Relaxed structures: Fm-3m NaBr(100) on I-42d CdSiAs2(110)

8 cells of NaBr(100) on 3 of CdSiAs2(110), with [01-1] along [1-10]; the film is strained by +0.2% and −1.7% in the plane and +0.5% along its normal. The learned potential PET-MAD placed the film on the substrate, for up to three pairs of terminations. DFT then relaxed up to 6 Å on each side of the interface, with the rest of the substrate held and the rest of the film rigid, and the same atoms of each slab alone.

The interface (66 As, 56 Br, 33 Cd, 56 Na and 33 Si atoms), relaxed in r2SCAN+rVV10:
244
Lattice="5.0663 6.6295 0 -15.5457 6.6295 0 0 0 56" pbc="T T F"
As -11.065 6.015 6.833
As -4.194 6.015 6.833
As 2.677 6.015 6.833
As -0.189 2.437 7.328
As -8.864 9.067 7.328
As -1.994 9.067 7.328
Cd -4.653 3.59 7.728
Cd 2.218 3.59 7.728
Cd -6.457 10.22 7.728
Si -9.18 6.768 7.784
Si -2.309 6.768 7.784
Si 4.561 6.768 7.784
As -7.665 5.722 9.214
As -0.794 5.722 9.214
As -9.469 12.351 9.214
Cd -12.01 6.607 9.303
Cd -5.139 6.607 9.303
Cd 1.731 6.607 9.303
Si -7.808 3.349 9.372
Si -0.937 3.349 9.372
Si -9.612 9.979 9.372
As -3.169 2.596 9.632
As -11.844 9.225 9.632
As -4.973 9.225 9.632
As 0.249 2.643 11.321
As -8.426 9.272 11.321
As -1.556 9.272 11.321
Si -4.366 3.314 11.518
Si 2.505 3.314 11.518
Cd -15.527 6.646 11.508
Cd -8.656 6.646 11.508
Cd -1.786 6.646 11.508
Si -6.17 9.943 11.518
As -11.121 5.673 11.649
As -4.251 5.673 11.649
As 2.62 5.673 11.649
As -3.356 2.352 13.414
As -12.031 8.982 13.414
As -5.16 8.982 13.414
Cd -7.773 3.315 13.582
Cd -0.902 3.315 13.582
Si -12.11 6.63 13.582
Si -5.24 6.63 13.582
Si 1.631 6.63 13.582
Cd -9.577 9.944 13.582
As -7.488 5.935 13.751
As -0.618 5.935 13.751
As -9.293 12.564 13.751
As -10.924 5.935 15.499
As -4.053 5.935 15.499
As 2.818 5.935 15.499
Si 0 0 15.668
Cd -4.338 3.315 15.668
Cd 2.533 3.315 15.668
Si -8.675 6.629 15.668
Si -1.804 6.63 15.668
Cd -6.142 9.944 15.668
As 0.08 2.352 15.837
As -8.595 8.982 15.837
As -1.725 8.982 15.837
As -7.693 5.667 17.585
As -0.822 5.667 17.585
As -9.497 12.296 17.585
Si -7.773 3.315 17.754
Si -0.902 3.315 17.754
Cd -12.11 6.63 17.754
Cd -5.24 6.63 17.754
Cd 1.631 6.63 17.754
Si -9.577 9.944 17.754
As -3.151 2.62 17.923
As -11.826 9.249 17.923
As -4.955 9.249 17.923
As 0.285 2.62 19.671
As -8.39 9.249 19.671
As -1.52 9.249 19.671
Cd 0 0 19.84
Si -4.338 3.315 19.84
Si 2.533 3.315 19.84
Cd -8.675 6.629 19.84
Cd -1.804 6.63 19.84
Si -6.142 9.944 19.84
As -11.128 5.667 20.009
As -4.258 5.667 20.009
As 2.613 5.667 20.009
As -3.356 2.352 21.757
As -12.031 8.982 21.757
As -5.16 8.982 21.757
Cd -7.773 3.315 21.926
Cd -0.902 3.315 21.926
Si -12.11 6.63 21.926
Si -5.24 6.63 21.926
Si 1.631 6.63 21.926
Cd -9.577 9.944 21.926
As -7.488 5.935 22.095
As -0.618 5.935 22.095
As -9.293 12.564 22.095
As -10.918 5.927 23.842
As -4.038 5.929 23.838
As 2.816 5.934 23.856
Si -0.001 0.016 23.994
Cd -4.339 3.298 24.039
Cd 2.489 3.308 23.982
Si -8.673 6.638 23.996
Si -1.795 6.652 24.011
Cd -6.161 9.926 24.003
As 0.039 2.368 24.198
As -8.618 8.995 24.184
As -1.742 9.008 24.191
As -7.671 5.698 25.895
As -0.833 5.69 25.935
As -9.479 12.315 25.896
Si -7.778 3.349 26.136
Si -0.953 3.338 26.129
Cd -12.063 6.543 26.147
Cd -5.194 6.563 26.112
Cd 1.641 6.579 26.147
Si -9.59 9.963 26.119
As -3.191 2.581 26.334
As -11.84 9.196 26.253
As -4.959 9.223 26.284
Si 2.294 3.742 27.66
Si -6.374 10.413 27.661
Cd -0.321 0.248 27.826
Cd -8.988 6.867 27.835
Si -4.493 3.602 28.025
Cd -2.135 6.782 27.976
As 0.171 2.848 28.153
As -1.653 9.412 28.156
As -8.502 9.502 28.165
As -4.494 5.829 28.491
As -11.268 5.821 28.604
As 2.506 5.771 28.557
Br -3.799 2.698 30.251
Na -0.89 3.374 31.09
Br -1.39 6.284 31.136
Na -1.924 9.246 31.185
Na 1.527 6.475 31.299
Br -4.745 8.822 31.288
Br -0.622 0.471 31.371
Br -7.266 5.488 31.366
Na -4.39 5.986 31.367
Br -10.429 7.959 31.436
Na -10.782 10.815 31.419
Br 1.919 3.64 31.537
Na -10.148 5.055 31.458
Na -13.26 7.419 31.472
Na -7.59 8.376 31.455
Br -7.958 11.215 31.605
Br -1.114 3.381 34.208
Na -1.402 6.268 34.225
Br 1.47 6.723 34.248
Br -1.726 9.163 34.198
Na -0.666 0.47 34.306
Na -7.223 5.447 34.295
Br -4.288 5.823 34.262
Na -10.448 7.942 34.346
Na -4.669 8.775 34.267
Na -3.943 2.95 34.443
Na 1.832 3.761 34.377
Br -10.084 5.024 34.387
Br -13.342 7.505 34.413
Br -7.538 8.322 34.392
Br -10.836 10.842 34.396
Na -7.931 11.23 34.42
Br -0.693 0.468 37.295
Br -3.946 2.954 37.295
Na -1.053 3.369 37.295
Br 1.84 3.783 37.295
Na -10.092 5.026 37.295
Br -7.199 5.441 37.295
Na -4.306 5.855 37.295
Br -1.413 6.269 37.295
Na 1.48 6.684 37.295
Na -13.345 7.512 37.295
Br -10.452 7.927 37.295
Na -7.559 8.341 37.295
Br -4.666 8.755 37.295
Na -1.773 9.17 37.295
Na -10.812 10.827 37.295
Br -7.919 11.241 37.295
Na -0.693 0.468 40.255
Na -3.946 2.954 40.255
Br -1.053 3.369 40.255
Na 1.84 3.783 40.255
Br -10.092 5.026 40.255
Na -7.199 5.441 40.255
Br -4.306 5.855 40.255
Na -1.413 6.269 40.255
Br 1.48 6.684 40.255
Br -13.345 7.512 40.255
Na -10.452 7.927 40.255
Br -7.559 8.341 40.255
Na -4.666 8.755 40.255
Br -1.773 9.17 40.255
Br -10.812 10.827 40.255
Na -7.919 11.241 40.255
Br -0.693 0.468 43.216
Br -3.946 2.954 43.216
Na -1.053 3.369 43.216
Br 1.84 3.783 43.216
Na -10.092 5.026 43.216
Br -7.199 5.441 43.216
Na -4.306 5.855 43.216
Br -1.413 6.269 43.216
Na 1.48 6.684 43.216
Na -13.345 7.512 43.216
Br -10.452 7.927 43.216
Na -7.559 8.341 43.216
Br -4.666 8.755 43.216
Na -1.773 9.17 43.216
Na -10.812 10.827 43.216
Br -7.919 11.241 43.216
Na -0.683 0.474 46.194
Na -3.936 2.96 46.194
Br -1.05 3.369 46.158
Na 1.85 3.788 46.194
Br -10.09 5.026 46.158
Na -7.189 5.446 46.194
Br -4.303 5.855 46.158
Na -1.403 6.274 46.194
Br 1.483 6.684 46.158
Br -13.343 7.513 46.158
Na -10.442 7.932 46.194
Br -7.557 8.341 46.158
Na -4.656 8.761 46.194
Br -1.77 9.17 46.158
Br -10.81 10.827 46.158
Na -7.909 11.247 46.194
Na -1.049 3.369 49.064
Na -10.089 5.027 49.064
Na -4.303 5.856 49.064
Na 1.484 6.684 49.064
Na -13.342 7.513 49.064
Na -7.556 8.341 49.064
Na -1.769 9.17 49.064
Na -10.809 10.828 49.064
Br -0.69 0.467 49.198
Br -3.943 2.953 49.198
Br 1.843 3.782 49.198
Br -7.196 5.439 49.198
Br -1.41 6.268 49.198
Br -10.45 7.925 49.198
Br -4.663 8.754 49.198
Br -7.916 11.24 49.198

The strained slab of Fm-3m NaBr(100) alone (56 Br and 56 Na atoms), relaxed in r2SCAN+rVV10:
112
Lattice="5.0663 6.6295 0 -15.5457 6.6295 0 0 0 32" pbc="T T F"
Br -0.683 0.474 7.068
Br -3.936 2.962 7.067
Br 1.85 3.793 7.063
Br -7.192 5.449 7.063
Br -1.406 6.276 7.063
Br -10.441 7.938 7.062
Br -4.658 8.764 7.064
Br -7.91 11.252 7.058
Na -1.041 3.378 7.201
Na -10.084 5.035 7.197
Na -4.298 5.865 7.198
Na 1.488 6.695 7.199
Na -13.336 7.524 7.196
Na -7.548 8.352 7.197
Na -1.765 9.181 7.202
Na -10.798 10.845 7.194
Na -0.687 0.476 10.058
Na -3.939 2.964 10.057
Br -1.047 3.377 10.098
Na 1.846 3.791 10.055
Br -10.089 5.034 10.098
Na -7.195 5.448 10.056
Br -4.301 5.864 10.099
Na -1.407 6.28 10.056
Br 1.485 6.691 10.099
Br -13.341 7.52 10.098
Na -10.445 7.935 10.054
Br -7.552 8.35 10.097
Na -4.66 8.763 10.056
Br -1.77 9.178 10.099
Br -10.807 10.832 10.098
Na -7.913 11.251 10.053
Br -0.69 0.475 13.039
Br -3.943 2.961 13.039
Na -1.05 3.375 13.039
Br 1.843 3.79 13.039
Na -10.09 5.033 13.039
Br -7.196 5.447 13.039
Na -4.303 5.861 13.039
Br -1.41 6.276 13.039
Na 1.483 6.69 13.039
Na -13.343 7.519 13.039
Br -10.45 7.933 13.039
Na -7.556 8.347 13.039
Br -4.663 8.762 13.039
Na -1.77 9.176 13.039
Na -10.81 10.834 13.039
Br -7.916 11.248 13.039
Na -0.69 0.475 16
Na -3.943 2.961 16
Br -1.05 3.375 16
Na 1.843 3.79 16
Br -10.09 5.033 16
Na -7.196 5.447 16
Br -4.303 5.861 16
Na -1.41 6.276 16
Br 1.483 6.69 16
Br -13.343 7.519 16
Na -10.45 7.933 16
Br -7.556 8.347 16
Na -4.663 8.762 16
Br -1.77 9.176 16
Br -10.81 10.834 16
Na -7.916 11.248 16
Br -0.69 0.475 18.96
Br -3.943 2.961 18.96
Na -1.05 3.375 18.96
Br 1.843 3.79 18.96
Na -10.09 5.033 18.96
Br -7.196 5.447 18.96
Na -4.303 5.861 18.96
Br -1.41 6.276 18.96
Na 1.483 6.69 18.96
Na -13.343 7.519 18.96
Br -10.45 7.933 18.96
Na -7.556 8.347 18.96
Br -4.663 8.762 18.96
Na -1.77 9.176 18.96
Na -10.81 10.834 18.96
Br -7.916 11.248 18.96
Na -0.68 0.48 21.939
Na -3.933 2.966 21.939
Br -1.048 3.376 21.902
Na 1.853 3.795 21.939
Br -10.087 5.033 21.902
Na -7.187 5.452 21.939
Br -4.301 5.862 21.902
Na -1.4 6.281 21.939
Br 1.485 6.69 21.902
Br -13.34 7.519 21.902
Na -10.44 7.938 21.939
Br -7.554 8.348 21.902
Na -4.653 8.767 21.939
Br -1.768 9.176 21.902
Br -10.807 10.834 21.902
Na -7.907 11.253 21.939
Na -1.047 3.376 24.808
Na -10.086 5.033 24.808
Na -4.3 5.862 24.808
Na 1.486 6.691 24.808
Na -13.339 7.519 24.808
Na -7.553 8.348 24.808
Na -1.767 9.177 24.808
Na -10.806 10.834 24.808
Br -0.688 0.474 24.942
Br -3.941 2.96 24.942
Br 1.846 3.788 24.942
Br -7.194 5.446 24.942
Br -1.407 6.274 24.942
Br -10.447 7.932 24.942
Br -4.661 8.761 24.942
Br -7.914 11.247 24.942
